Relaxed surfaces of Ta4C3 (R3m)

Miller indices refer to the conventional cell with roughly a = 3.1 Å, c = 30.7 Å. A slab's termination, or an adsorbate's site, needn't be the most stable one. Unless it was free, the lattice is the bulk crystal's, which may come from another functional.

A (11-20) slab with CTa2 beyond the crystal's formula (22 C and 30 Ta atoms), relaxed in r2SCAN:
52
Lattice="5.4015 0 0 1.8005 10.2143 0 0 0 25.8149" pbc="T T F"
C 1.768 3.507 7.458
C 1.851 6.463 7.502
Ta 3.403 2.413 7.606
Ta 5.651 5.073 7.622
Ta 3.503 7.623 7.619
C 4.503 3.623 8.937
C 2.687 8.958 8.927
Ta 2.74 5.015 8.972
C 4.503 6.391 8.981
Ta 2.602 0.069 9.066
Ta 0.91 2.5 9.135
Ta 6.331 7.648 9.055
Ta 5.401 5.048 10.537
C 5.401 8.998 10.548
Ta 1.806 10.184 10.494
Ta 3.621 2.458 10.588
C 1.821 3.672 10.59
C 1.791 6.407 10.576
Ta 3.635 7.703 10.606
Ta 2.684 0.021 12.132
Ta 0.892 2.492 12.147
C 4.504 3.673 12.132
Ta 2.708 5.031 12.125
C 4.514 6.385 12.129
Ta 6.303 7.744 12.135
C 2.692 8.997 12.123
Ta 5.385 0.021 13.683
Ta 3.593 2.492 13.668
C 1.803 3.673 13.683
Ta 5.409 5.031 13.69
C 1.813 6.385 13.686
Ta 3.603 7.744 13.68
C 5.392 8.997 13.692
Ta 0.921 2.458 15.227
C 4.522 3.672 15.225
C 4.492 6.407 15.239
Ta 6.336 7.703 15.209
Ta 2.7 5.048 15.278
C 2.7 8.998 15.267
Ta 4.506 10.184 15.321
Ta 5.303 0.069 16.749
Ta 3.61 2.5 16.68
Ta 5.44 5.015 16.842
C 1.803 6.391 16.834
Ta 3.631 7.648 16.76
C 1.802 3.623 16.878
C 5.387 8.958 16.888
Ta 0.702 2.413 18.209
Ta 2.951 5.073 18.192
Ta 6.203 7.623 18.196
C 4.551 6.463 18.313
C 4.469 3.507 18.357

A (11-20) slab with CTa6 beyond the crystal's formula (40 C and 58 Ta atoms), relaxed in r2SCAN:
98
Lattice="5.4015 0 0 -1.8005 20.4286 0 0 0 27.3742" pbc="T T F"
Ta 0.089 5.024 7.786
C 4.488 3.632 8.901
C 4.537 6.38 8.922
C 2.653 8.934 9.049
Ta 2.549 0.017 9.137
Ta 0.881 2.487 9.141
Ta 2.698 5.019 9.103
Ta 2.588 12.868 9.083
C 0.88 14.015 9.095
Ta -0.842 15.11 9.136
Ta 2.911 17.925 9.103
C -0.871 19.121 9.056
Ta 0.976 7.639 9.166
Ta 4.206 10.328 9.217
Ta 0.031 0.03 10.525
Ta 3.615 2.491 10.472
Ta 3.65 7.62 10.488
C -0.024 8.954 10.485
Ta 1.772 10.226 10.523
Ta -0.028 12.694 10.535
C 3.629 16.617 10.511
C 1.849 19.15 10.47
C 1.802 3.651 10.603
Ta 0.022 5.016 10.62
C 1.799 6.395 10.596
C 3.58 13.894 10.585
Ta 1.795 15.261 10.627
Ta 0.059 17.88 10.605
Ta 0.875 2.464 12.143
C 4.474 3.625 12.134
Ta 2.695 5.009 12.125
C 4.495 6.377 12.148
C 2.674 8.968 12.13
Ta 4.441 10.179 12.089
Ta 2.69 12.71 12.125
C 0.881 13.873 12.142
Ta -0.904 15.259 12.097
Ta 2.748 17.926 12.122
C -0.848 19.162 12.119
Ta 0.923 20.399 12.088
Ta 0.898 7.723 12.151
C 0.932 16.599 12.15
Ta 3.582 2.45 13.687
C 1.803 3.644 13.687
Ta -0.006 5.003 13.687
C 1.786 6.39 13.687
Ta 3.595 7.692 13.687
C -0.031 8.98 13.687
Ta 1.765 10.251 13.687
Ta -0.011 12.703 13.687
C 3.6 13.883 13.687
Ta 1.824 15.25 13.687
C 3.629 16.606 13.687
Ta 0.055 17.881 13.687
C 1.841 19.181 13.687
Ta -1.755 20.414 13.687
Ta 0.875 2.464 15.231
C 4.474 3.625 15.24
Ta 2.695 5.009 15.249
C 4.495 6.377 15.226
Ta 0.898 7.723 15.223
C 2.674 8.968 15.244
Ta 2.69 12.71 15.249
C 0.881 13.873 15.233
C 0.932 16.599 15.224
Ta 4.441 10.179 15.285
Ta -0.904 15.259 15.278
Ta 2.748 17.926 15.252
C -0.848 19.162 15.256
Ta 0.923 20.399 15.286
Ta 1.795 15.261 16.748
Ta 0.031 0.03 16.849
C 1.802 3.651 16.771
Ta 0.022 5.016 16.754
C 1.799 6.395 16.778
Ta -0.028 12.694 16.839
C 3.58 13.894 16.789
Ta 0.059 17.88 16.769
Ta 3.615 2.491 16.902
Ta 3.65 7.62 16.887
C -0.024 8.954 16.89
Ta 1.772 10.226 16.851
C 3.629 16.617 16.864
C 1.849 19.15 16.904
Ta 2.549 0.017 18.237
Ta 0.881 2.487 18.234
Ta 0.976 7.639 18.208
Ta 4.206 10.328 18.157
Ta -0.842 15.11 18.238
Ta 2.698 5.019 18.271
C 2.653 8.934 18.326
Ta 2.588 12.868 18.291
C 0.88 14.015 18.279
Ta 2.911 17.925 18.271
C -0.871 19.121 18.319
C 4.488 3.632 18.473
C 4.537 6.38 18.452
Ta 0.089 5.024 19.588

A (11-20) slab with C2Ta6 beyond the crystal's formula (38 C and 54 Ta atoms), relaxed in r2SCAN:
92
Lattice="5.4015 0 0 -1.8005 20.4286 0 0 0 25.8149" pbc="T T F"
C 1.752 3.531 7.459
C 1.837 6.478 7.499
Ta 3.378 2.436 7.625
Ta 0.234 5.103 7.619
Ta 3.518 7.597 7.629
C 4.481 3.641 8.942
C 2.698 8.974 8.931
Ta 2.731 5.027 8.985
C 4.506 6.389 9.006
C -0.882 19.118 9.031
Ta 0.886 2.545 9.142
Ta 0.936 7.66 9.051
Ta 4.429 10.191 9.099
Ta 2.587 12.796 9.096
C 0.897 13.98 9.081
Ta -0.842 15.079 9.136
Ta 2.928 17.903 9.097
Ta 2.497 0.136 9.185
C 1.839 19.135 10.433
Ta 0.011 -0.001 10.539
Ta 0.001 5.06 10.544
Ta 1.822 10.225 10.485
Ta -0.055 12.657 10.518
C 3.619 16.596 10.5
Ta 3.614 2.471 10.599
C 1.813 3.684 10.605
C 1.793 6.415 10.584
Ta 3.622 7.686 10.618
C 0.005 9.002 10.562
C 3.561 13.863 10.585
Ta 1.779 15.223 10.618
Ta 0.057 17.886 10.597
Ta 0.898 2.464 12.145
C 4.507 3.67 12.139
Ta 2.707 5.027 12.131
C 4.517 6.393 12.133
Ta 0.91 7.758 12.128
C 2.69 9.007 12.124
Ta 4.483 10.237 12.126
Ta 2.654 12.719 12.138
C 0.863 13.872 12.121
Ta -0.899 15.257 12.079
C 0.921 16.595 12.15
Ta 2.738 17.891 12.115
C -0.853 19.15 12.11
Ta 0.925 20.392 12.097
Ta 3.598 2.464 13.67
C 1.806 3.67 13.675
Ta 0.006 5.027 13.684
C 1.816 6.393 13.682
Ta 3.611 7.758 13.687
C -0.01 9.007 13.691
Ta 1.783 10.237 13.688
Ta -0.047 12.719 13.677
C 3.564 13.872 13.694
Ta 1.802 15.257 13.736
C 3.622 16.595 13.665
Ta 0.037 17.891 13.7
C 1.848 19.15 13.705
Ta -1.776 20.392 13.718
Ta 0.913 2.471 15.216
C 4.514 3.684 15.21
C 4.494 6.415 15.231
Ta 0.922 7.686 15.197
C 0.86 13.863 15.23
Ta -0.922 15.223 15.197
Ta 2.757 17.886 15.218
Ta 2.712 -0.001 15.276
Ta 2.702 5.06 15.27
C 2.706 9.002 15.253
Ta -0.879 10.225 15.33
Ta 2.646 12.657 15.297
C 0.918 16.596 15.315
C -0.862 19.135 15.382
Ta 5.198 0.136 16.63
Ta 3.587 2.545 16.673
Ta 1.729 10.191 16.716
Ta -0.114 12.796 16.719
C 3.598 13.98 16.734
Ta 1.859 15.079 16.679
Ta 0.228 17.903 16.718
Ta 0.031 5.027 16.83
C 1.805 6.389 16.809
Ta 3.637 7.66 16.764
C 1.818 19.118 16.784
C 1.78 3.641 16.873
C -0.003 8.974 16.884
Ta 0.678 2.436 18.19
Ta 2.935 5.103 18.196
Ta 0.817 7.597 18.185
C 4.538 6.478 18.316
C 4.452 3.531 18.356

A (11-20) slab with Ta6 beyond the crystal's formula (42 C and 62 Ta atoms), relaxed in r2SCAN:
104
Lattice="5.4015 0 0 -1.8005 20.4286 0 0 0 25.8149" pbc="T T F"
Ta 3.498 2.648 7.509
C 1.792 3.797 7.53
Ta 3.853 7.708 7.547
C 0.059 8.927 7.489
C 1.771 19.069 7.482
Ta 0.071 4.905 7.586
Ta 0.102 17.898 7.648
Ta 5.101 0.091 7.652
Ta 1.653 10.325 7.66
Ta -0.188 12.669 7.705
C 2.753 8.928 8.885
C 0.891 13.863 8.94
C -0.915 19.164 8.926
Ta 2.705 0.031 8.958
Ta 0.876 2.48 8.97
C 4.482 3.674 9.022
C 4.538 6.4 8.961
Ta -0.854 10.245 8.994
Ta 2.66 12.712 9.025
C 0.906 16.61 8.961
Ta 2.701 5.035 9.075
Ta 0.964 7.671 9.058
Ta -0.811 15.252 9.093
Ta 2.676 17.874 9.063
Ta 1.818 10.196 10.521
Ta 1.768 15.24 10.511
Ta 3.59 20.39 10.517
Ta 3.594 2.485 10.563
C 1.788 3.645 10.578
Ta 0.004 5.043 10.554
C 1.835 6.383 10.599
Ta 3.642 7.706 10.569
C 0.052 8.944 10.57
Ta -0.041 12.699 10.605
C 3.561 13.867 10.567
C 3.601 16.574 10.568
Ta -0.019 17.922 10.61
C 1.798 19.16 10.558
Ta 0.889 2.469 12.121
C 4.496 3.65 12.139
Ta 2.709 5.015 12.141
C 4.531 6.383 12.124
Ta 0.957 7.691 12.145
C 2.742 8.971 12.127
Ta -0.864 10.21 12.132
Ta 2.67 12.689 12.117
C 0.886 13.875 12.145
Ta -0.907 15.226 12.107
C 0.897 16.586 12.133
Ta 2.72 17.886 12.129
C -0.899 19.182 12.137
Ta 0.91 20.415 12.129
Ta 3.59 2.469 13.694
C 1.796 3.65 13.676
Ta 0.008 5.015 13.674
C 1.83 6.383 13.691
Ta 3.658 7.691 13.67
C 0.041 8.971 13.688
Ta 1.837 10.21 13.683
Ta -0.03 12.689 13.698
C 3.587 13.875 13.67
Ta 1.794 15.226 13.708
C 3.597 16.586 13.682
Ta 0.02 17.886 13.686
C 1.802 19.182 13.678
Ta -1.791 20.415 13.686
C 4.489 3.645 15.237
C 4.536 6.383 15.216
Ta 0.942 7.706 15.246
C 2.753 8.944 15.245
Ta 2.66 12.699 15.209
C 0.86 13.867 15.248
C 0.9 16.574 15.247
Ta 2.681 17.922 15.205
Ta 0.893 2.485 15.252
Ta 2.705 5.043 15.261
Ta -0.883 10.196 15.294
Ta -0.933 15.24 15.304
C -0.902 19.16 15.257
Ta 0.889 20.39 15.298
Ta 0 5.035 16.74
Ta 1.89 15.252 16.722
Ta 3.577 2.48 16.845
C 1.782 3.674 16.793
Ta 3.665 7.671 16.757
Ta 1.847 10.245 16.821
Ta -0.04 12.712 16.79
Ta -0.025 17.874 16.752
Ta 0.004 0.031 16.857
C 1.837 6.4 16.854
C 0.053 8.928 16.93
C 3.592 13.863 16.875
C 3.607 16.61 16.854
C 1.785 19.164 16.889
Ta 2.513 12.669 18.11
Ta 2.4 0.091 18.163
Ta 2.772 4.905 18.229
Ta 4.353 10.325 18.155
Ta 2.803 17.898 18.167
Ta 0.797 2.648 18.306
C 4.492 3.797 18.285
Ta 1.152 7.708 18.268
C 2.759 8.927 18.326
C -0.929 19.069 18.333

A (11-20) slab with C2Ta6 beyond the crystal's formula (20 C and 30 Ta atoms), relaxed in r2SCAN:
50
Lattice="5.4015 0 0 1.8005 10.2143 0 0 0 25.8149" pbc="T T F"
C 5.412 8.886 7.489
Ta 3.742 7.702 7.649
Ta 5.173 0.136 7.684
Ta 3.43 2.465 7.696
C 4.507 3.659 8.936
C 2.71 8.958 8.934
Ta 2.735 0.023 8.996
Ta 0.866 2.498 9.026
C 4.534 6.403 8.955
Ta 2.808 5.052 9.096
Ta 6.303 7.669 9.067
Ta 5.387 5.033 10.508
Ta 1.805 10.197 10.523
Ta 3.572 2.488 10.599
C 1.774 3.656 10.565
C 1.822 6.366 10.571
Ta 3.605 7.707 10.613
C 5.426 8.944 10.577
Ta 0.882 2.478 12.118
C 4.499 3.663 12.144
Ta 2.71 5.017 12.108
C 4.521 6.372 12.133
Ta 6.346 7.676 12.128
C 2.725 8.972 12.135
Ta 4.527 10.204 12.134
Ta 3.582 2.478 13.696
C 1.798 3.663 13.671
Ta 5.411 5.017 13.707
C 1.82 6.372 13.682
Ta 3.645 7.676 13.687
C 5.425 8.972 13.679
Ta 1.827 10.204 13.68
Ta 0.871 2.488 15.216
C 4.475 3.656 15.25
C 4.523 6.366 15.244
Ta 6.306 7.707 15.202
C 2.725 8.944 15.238
Ta 2.686 5.033 15.306
Ta 4.506 10.197 15.292
Ta 5.509 5.052 16.719
Ta 3.602 7.669 16.748
Ta 0.034 0.023 16.819
Ta 3.566 2.498 16.789
C 1.806 3.659 16.879
C 1.833 6.403 16.86
C 5.411 8.958 16.881
Ta 2.472 0.136 18.131
Ta 0.729 2.465 18.119
Ta 6.442 7.702 18.166
C 2.711 8.886 18.326

A (11-20) slab with Ta2 beyond the crystal's formula (21 C and 30 Ta atoms), relaxed in r2SCAN:
51
Lattice="5.4015 0 0 1.8005 10.2143 0 0 0 27.3742" pbc="T T F"
Ta 5.493 5.032 7.783
C 4.492 3.642 8.903
C 4.542 6.389 8.922
C 2.669 8.953 9.049
Ta 2.496 0.044 9.138
Ta 0.885 2.497 9.147
Ta 2.7 5.021 9.099
Ta 6.383 7.648 9.155
Ta 5.393 0 10.528
Ta 3.622 2.497 10.474
Ta 3.663 7.62 10.498
C 5.398 8.957 10.507
C 1.808 3.665 10.604
Ta 5.43 5.028 10.618
C 1.809 6.403 10.587
Ta 0.886 2.479 12.142
C 4.48 3.636 12.13
Ta 2.7 5.02 12.122
C 4.507 6.384 12.146
Ta 6.317 7.731 12.142
C 2.698 8.968 12.132
Ta 4.461 10.186 12.093
Ta 5.387 0.028 13.687
Ta 3.592 2.475 13.687
C 1.805 3.658 13.687
Ta 5.409 5.022 13.687
C 1.8 6.394 13.687
Ta 3.611 7.694 13.687
C 5.382 8.986 13.687
Ta 0.886 2.479 15.232
C 4.48 3.636 15.244
C 4.507 6.384 15.228
Ta 6.317 7.731 15.232
C 2.698 8.968 15.242
Ta 2.7 5.02 15.252
Ta 4.461 10.186 15.281
Ta 5.393 0 16.846
C 1.808 3.665 16.77
Ta 5.43 5.028 16.756
C 1.809 6.403 16.787
Ta 3.622 2.497 16.9
Ta 3.663 7.62 16.877
C 5.398 8.957 16.867
Ta 2.496 0.044 18.236
Ta 0.885 2.497 18.228
Ta 6.383 7.648 18.219
Ta 2.7 5.021 18.275
C 2.669 8.953 18.325
C 4.492 3.642 18.471
C 4.542 6.389 18.452
Ta 5.493 5.032 19.591

A (11-20) slab with CTa4 beyond the crystal's formula (19 C and 28 Ta atoms), relaxed in r2SCAN:
47
Lattice="5.4015 0 0 1.8005 10.2143 0 0 0 24.2556" pbc="T T F"
Ta 3.49 2.644 7.516
C 1.778 3.784 7.528
C 5.418 8.886 7.489
Ta 5.459 4.89 7.582
Ta 3.81 7.678 7.559
Ta 5.16 0.088 7.65
C 2.731 8.926 8.879
Ta 2.71 0.035 8.951
Ta 0.864 2.472 8.973
C 4.471 3.664 9.026
C 4.518 6.391 8.969
Ta 6.348 7.659 9.045
Ta 2.686 5.032 9.072
Ta 5.39 5.032 10.54
Ta 1.803 10.172 10.519
Ta 3.578 2.478 10.567
C 1.772 3.643 10.585
C 1.82 6.376 10.593
Ta 3.634 7.708 10.575
C 5.431 8.949 10.554
Ta 0.876 2.463 12.128
C 4.494 3.652 12.128
Ta 2.71 5.019 12.128
C 4.512 6.386 12.128
Ta 6.346 7.666 12.128
C 2.726 8.964 12.128
Ta 4.528 10.212 12.128
Ta 3.578 2.478 13.688
C 1.772 3.643 13.67
Ta 5.39 5.032 13.715
C 1.82 6.376 13.662
Ta 3.634 7.708 13.681
C 5.431 8.949 13.701
Ta 1.803 10.172 13.736
C 4.471 3.664 15.229
Ta 2.686 5.032 15.184
Ta 6.348 7.659 15.211
Ta 2.71 0.035 15.304
Ta 0.864 2.472 15.283
C 4.518 6.391 15.286
C 2.731 8.926 15.377
Ta 5.16 0.088 16.605
Ta 3.49 2.644 16.739
C 1.778 3.784 16.728
Ta 5.459 4.89 16.674
Ta 3.81 7.678 16.696
C 5.418 8.886 16.766

A (11-20) slab with Ta8 beyond the crystal's formula (36 C and 56 Ta atoms), relaxed in r2SCAN:
92
Lattice="5.4015 0 0 -1.8005 20.4286 0 0 0 25.8149" pbc="T T F"
C 1.878 6.307 7.546
Ta 0.124 5.176 7.647
Ta 3.535 7.534 7.586
Ta 1.686 10.449 7.744
Ta -0.18 12.636 7.694
C 4.483 3.659 8.852
C 2.74 8.951 8.89
C 0.871 13.965 8.925
C 4.515 6.395 9.036
Ta 0.935 7.639 9.047
Ta -0.809 10.223 9.014
Ta 2.626 12.749 9.001
Ta 0.87 2.611 9.107
Ta 2.745 5.046 9.076
Ta -0.916 15.115 9.143
Ta 2.914 17.875 9.106
C -0.896 19.107 9.057
Ta 2.466 0.081 9.211
Ta 3.614 2.516 10.447
C 1.823 19.129 10.436
Ta 0.001 0.022 10.524
Ta 1.838 10.183 10.524
C 3.598 16.598 10.534
C 1.805 3.67 10.607
Ta 0.021 5.067 10.598
C 1.824 6.405 10.596
Ta 3.638 7.712 10.567
C 0.033 8.972 10.591
Ta -0.06 12.676 10.603
C 3.553 13.875 10.599
Ta 1.737 15.211 10.558
Ta 0.029 17.881 10.621
C 4.495 3.631 12.122
Ta 2.719 4.999 12.135
C 4.523 6.387 12.139
Ta 0.945 7.709 12.145
C 2.736 8.98 12.135
Ta -0.881 10.23 12.125
Ta 2.661 12.712 12.112
C 0.868 13.89 12.131
Ta -0.916 15.272 12.103
C 0.902 16.587 12.145
Ta 2.712 17.892 12.1
C -0.882 19.155 12.122
Ta 0.893 20.388 12.087
Ta 0.893 2.456 12.158
Ta 3.594 2.456 13.657
C 1.795 3.631 13.693
Ta 0.018 4.999 13.68
C 1.822 6.387 13.676
Ta 3.646 7.709 13.67
C 0.035 8.98 13.68
Ta 1.82 10.23 13.69
Ta -0.04 12.712 13.702
C 3.569 13.89 13.684
Ta 1.785 15.272 13.712
C 3.603 16.587 13.67
Ta 0.011 17.892 13.715
C 1.818 19.155 13.693
Ta 3.594 20.388 13.728
C 4.506 3.67 15.208
Ta 2.721 5.067 15.217
C 4.525 6.405 15.219
Ta 0.937 7.712 15.248
C 2.733 8.972 15.224
Ta 2.641 12.676 15.212
C 0.853 13.875 15.216
Ta 2.73 17.881 15.194
Ta 2.702 0.022 15.291
Ta -0.863 10.183 15.291
Ta -0.964 15.211 15.257
C 0.898 16.598 15.281
Ta 0.914 2.516 15.368
C -0.878 19.129 15.379
Ta 5.166 0.081 16.604
Ta 3.571 2.611 16.708
Ta 0.044 5.046 16.739
Ta 1.785 15.115 16.672
Ta 0.213 17.875 16.709
C 1.814 6.395 16.779
Ta 3.636 7.639 16.768
Ta 1.892 10.223 16.801
Ta -0.075 12.749 16.814
C 1.805 19.107 16.758
C 0.039 8.951 16.925
C 3.571 13.965 16.89
C 1.783 3.659 16.963
Ta 4.386 10.449 18.071
Ta 2.521 12.636 18.121
Ta 2.825 5.176 18.168
Ta 0.834 7.534 18.229
C 4.578 6.307 18.269

A (11-20) slab with C2Ta8 beyond the crystal's formula (38 C and 56 Ta atoms), relaxed in r2SCAN:
94
Lattice="5.4015 0 0 -1.8005 20.4286 0 0 0 27.3742" pbc="T T F"
Ta 0.064 4.989 7.803
C 4.449 3.611 8.922
C 4.522 6.374 8.91
C 2.65 8.936 9.041
Ta 2.674 5.001 9.115
Ta 2.653 12.835 9.111
C 0.955 14.013 9.112
Ta 0.8 2.419 9.16
Ta 0.968 7.63 9.16
Ta 4.233 10.311 9.196
Ta -0.76 15.188 9.216
Ta 2.651 0.06 9.319
Ta 3.567 2.469 10.508
Ta 3.645 7.616 10.483
C -0.018 8.948 10.484
Ta 1.783 10.223 10.511
Ta 0.023 12.682 10.524
C 3.651 16.62 10.457
C 1.845 19.167 10.491
Ta 0.075 0.024 10.593
C 1.766 3.634 10.59
Ta -0.002 5.016 10.622
C 1.785 6.395 10.593
C 3.643 13.89 10.598
Ta 1.872 15.24 10.643
Ta 0.018 17.846 10.662
Ta 2.74 17.905 12.033
Ta 2.694 0.01 12.149
C 4.457 3.647 12.137
Ta 2.679 5.023 12.118
C 4.483 6.389 12.146
Ta 0.894 7.729 12.147
C 2.672 8.97 12.127
Ta 4.446 10.182 12.08
Ta 2.733 12.706 12.137
C 0.933 13.865 12.143
Ta -0.848 15.218 12.123
C 0.931 16.615 12.113
C -0.869 19.134 12.125
Ta 0.839 2.461 12.152
Ta 3.548 2.479 13.687
C 1.778 3.669 13.687
Ta -0.02 5.026 13.687
C 1.78 6.398 13.687
Ta 3.589 7.703 13.687
C -0.031 8.987 13.687
Ta 1.771 10.253 13.687
Ta 0.045 12.694 13.687
C 3.65 13.875 13.687
Ta 1.864 15.288 13.687
C 3.638 16.592 13.687
Ta 0.048 17.881 13.687
C 1.845 19.15 13.687
Ta -1.794 20.391 13.687
Ta 2.694 0.01 15.225
Ta 0.839 2.461 15.222
C 4.457 3.647 15.237
C 4.483 6.389 15.229
Ta 0.894 7.729 15.227
C 2.672 8.97 15.248
Ta 2.733 12.706 15.237
C 0.933 13.865 15.232
C -0.869 19.134 15.249
Ta 2.679 5.023 15.256
Ta 4.446 10.182 15.294
Ta -0.848 15.218 15.251
C 0.931 16.615 15.261
Ta 2.74 17.905 15.341
Ta 1.872 15.24 16.732
Ta 0.018 17.846 16.712
Ta 0.075 0.024 16.782
C 1.766 3.634 16.784
Ta -0.002 5.016 16.753
C 1.785 6.395 16.781
C 3.643 13.89 16.776
Ta 3.567 2.469 16.866
Ta 3.645 7.616 16.891
C -0.018 8.948 16.89
Ta 1.783 10.223 16.863
Ta 0.023 12.682 16.85
C 3.651 16.62 16.917
C 1.845 19.167 16.883
Ta 2.651 0.06 18.056
Ta 0.8 2.419 18.214
Ta 0.968 7.63 18.214
Ta 4.233 10.311 18.178
Ta -0.76 15.188 18.158
Ta 2.674 5.001 18.259
C 2.65 8.936 18.334
Ta 2.653 12.835 18.264
C 0.955 14.013 18.262
C 4.449 3.611 18.452
C 4.522 6.374 18.464
Ta 0.064 4.989 19.571

A (11-20) slab with Ta6 beyond the crystal's formula (42 C and 62 Ta atoms), relaxed in r2SCAN:
104
Lattice="5.4015 0 0 -1.8005 20.4286 0 0 0 27.3742" pbc="T T F"
C 1.849 19.152 7.489
Ta 5.272 0.034 7.602
Ta 0.145 18.016 7.624
Ta 3.407 2.449 7.717
C 0.968 16.676 8.933
Ta 2.794 0.077 9.028
Ta 0.823 2.512 9.01
C 4.458 3.73 8.965
C 0.88 13.87 9.009
C -0.844 19.217 8.982
Ta 2.669 4.879 9.128
Ta 1.095 7.646 9.11
C 2.685 8.887 9.055
Ta 2.56 12.756 9.128
Ta -0.699 15.346 9.133
Ta 2.714 17.92 9.064
Ta 4.258 10.289 9.218
C 0.009 8.905 10.435
Ta 0.047 -0.001 10.542
C 1.785 6.374 10.533
Ta 1.779 10.227 10.516
Ta -0.05 12.719 10.503
C 3.567 13.896 10.524
Ta 1.819 15.303 10.537
Ta 3.535 2.47 10.626
C 1.736 3.646 10.593
Ta -0.069 4.985 10.571
Ta 3.622 7.656 10.605
C 3.66 16.603 10.564
Ta 0.033 17.932 10.61
C 1.862 19.173 10.583
Ta 0.866 2.486 12.131
C 4.473 3.672 12.142
Ta 2.666 5.054 12.108
C 4.496 6.371 12.137
Ta 0.9 7.691 12.126
C 2.703 8.938 12.117
Ta 4.474 10.169 12.072
Ta 2.668 12.686 12.131
C 0.883 13.849 12.127
Ta -0.879 15.215 12.097
C 0.946 16.591 12.139
Ta 2.773 17.911 12.14
Ta 0.945 20.416 12.135
C -0.852 19.195 12.151
Ta 0.043 0.003 13.687
Ta 3.564 2.492 13.687
C 1.766 3.676 13.687
Ta -0.02 5.033 13.687
C 1.789 6.387 13.687
Ta 3.615 7.677 13.687
C -0.001 8.962 13.687
Ta 1.794 10.208 13.687
Ta -0.027 12.672 13.687
C 3.6 13.85 13.687
Ta 1.818 15.215 13.687
C 3.651 16.574 13.687
Ta 0.07 17.894 13.687
C 1.857 19.179 13.687
Ta 0.866 2.486 15.244
C 4.473 3.672 15.232
C 4.496 6.371 15.237
Ta 0.9 7.691 15.248
Ta 2.668 12.686 15.244
C 0.883 13.849 15.247
C 0.946 16.591 15.235
Ta 2.773 17.911 15.234
C -0.852 19.195 15.223
Ta 0.945 20.416 15.239
Ta 2.666 5.054 15.267
C 2.703 8.938 15.257
Ta 4.474 10.169 15.302
Ta -0.879 15.215 15.278
Ta 3.535 2.47 16.749
Ta 0.047 -0.001 16.832
C 1.736 3.646 16.781
Ta -0.069 4.985 16.804
C 1.785 6.374 16.841
Ta 3.622 7.656 16.769
C 3.567 13.896 16.85
Ta 1.819 15.303 16.837
C 3.66 16.603 16.81
Ta 0.033 17.932 16.765
C 1.862 19.173 16.791
C 0.009 8.905 16.939
Ta 1.779 10.227 16.858
Ta -0.05 12.719 16.871
Ta 2.669 4.879 18.246
Ta 4.258 10.289 18.156
Ta 2.56 12.756 18.246
Ta -0.699 15.346 18.241
Ta 2.794 0.077 18.346
Ta 1.095 7.646 18.264
C 2.685 8.887 18.319
Ta 2.714 17.92 18.311
Ta 0.823 2.512 18.365
C 4.458 3.73 18.41
C 0.88 13.87 18.365
C 0.968 16.676 18.441
C -0.844 19.217 18.393
Ta 3.407 2.449 19.658
Ta 5.272 0.034 19.773
Ta 0.145 18.016 19.75
C 1.849 19.152 19.885

A (11-20) slab with Ta4 beyond the crystal's formula (42 C and 60 Ta atoms), relaxed in r2SCAN:
102
Lattice="5.4015 0 0 -1.8005 20.4286 0 0 0 25.8149" pbc="T T F"
Ta 3.549 2.615 7.537
C 3.545 13.95 7.513
Ta 0.215 17.892 7.54
C 1.822 19.105 7.475
Ta 5.185 0.086 7.63
C 1.845 3.778 7.552
Ta -0.222 12.818 7.574
Ta 1.828 15.11 7.608
Ta 0.124 4.951 7.667
Ta 2.719 0.034 8.943
C 4.551 6.381 8.909
C -0.865 19.137 8.868
Ta 0.915 2.454 8.967
C 4.532 3.655 9.043
C 2.645 8.938 9.022
C 0.846 13.887 9.021
C 0.912 16.616 8.97
Ta 2.74 17.883 9.043
Ta 2.756 4.995 9.096
Ta 4.227 10.35 9.143
Ta 2.667 12.749 9.122
Ta -0.927 15.273 9.06
Ta 0.979 7.6 9.151
Ta 3.673 7.631 10.459
C -0.008 8.959 10.462
Ta 1.785 10.189 10.536
C 1.83 19.166 10.548
Ta -1.794 20.392 10.512
Ta 3.619 2.462 10.584
C 1.824 3.633 10.587
Ta 0.027 4.983 10.578
C 1.807 6.4 10.581
Ta -0.008 12.706 10.566
C 3.573 13.903 10.61
Ta 1.777 15.277 10.562
C 3.614 16.605 10.594
Ta 0.024 17.927 10.563
Ta 0.918 2.466 12.124
C 4.52 3.65 12.142
Ta 2.727 5.039 12.134
C 4.506 6.389 12.133
C 2.678 8.967 12.122
Ta 4.442 10.205 12.084
C 0.884 13.879 12.142
Ta -0.914 15.236 12.138
C 0.91 16.609 12.125
Ta 2.743 17.916 12.143
C -0.872 19.19 12.126
Ta 0.929 20.422 12.119
Ta 0.902 7.723 12.166
Ta 2.69 12.682 12.15
Ta 3.603 7.723 13.649
Ta 3.619 2.466 13.691
C 1.819 3.65 13.673
Ta 0.027 5.039 13.681
C 1.806 6.389 13.682
C -0.022 8.967 13.693
Ta 1.742 10.205 13.731
Ta -0.011 12.682 13.665
C 3.584 13.879 13.673
Ta 1.787 15.236 13.676
C 3.61 16.609 13.689
Ta 0.042 17.916 13.672
C 1.829 19.19 13.689
Ta -1.772 20.422 13.696
Ta 0.918 2.462 15.231
C 4.525 3.633 15.228
Ta 2.728 4.983 15.237
C 4.507 6.4 15.234
Ta 2.693 12.706 15.249
C 0.872 13.903 15.205
C 0.914 16.605 15.22
Ta 4.485 10.189 15.279
Ta -0.924 15.277 15.253
Ta 2.724 17.927 15.252
C -0.87 19.166 15.267
Ta 0.907 20.392 15.303
Ta 0.972 7.631 15.356
C 2.692 8.959 15.353
Ta 0.055 4.995 16.719
Ta 3.68 7.6 16.664
Ta 1.527 10.35 16.671
Ta -0.033 12.749 16.693
Ta 3.616 2.454 16.848
C 1.831 3.655 16.771
C -0.055 8.938 16.793
C 3.547 13.887 16.794
Ta 1.774 15.273 16.755
C 3.613 16.616 16.845
Ta 0.039 17.883 16.772
Ta 0.018 0.034 16.872
C 1.85 6.381 16.906
C 1.836 19.137 16.947
Ta 2.824 4.951 18.148
Ta 2.484 0.086 18.185
Ta 2.479 12.818 18.241
Ta -0.873 15.11 18.207
Ta 0.848 2.615 18.278
C 4.546 3.778 18.263
C 0.844 13.95 18.301
Ta 2.915 17.892 18.275
C -0.878 19.105 18.34
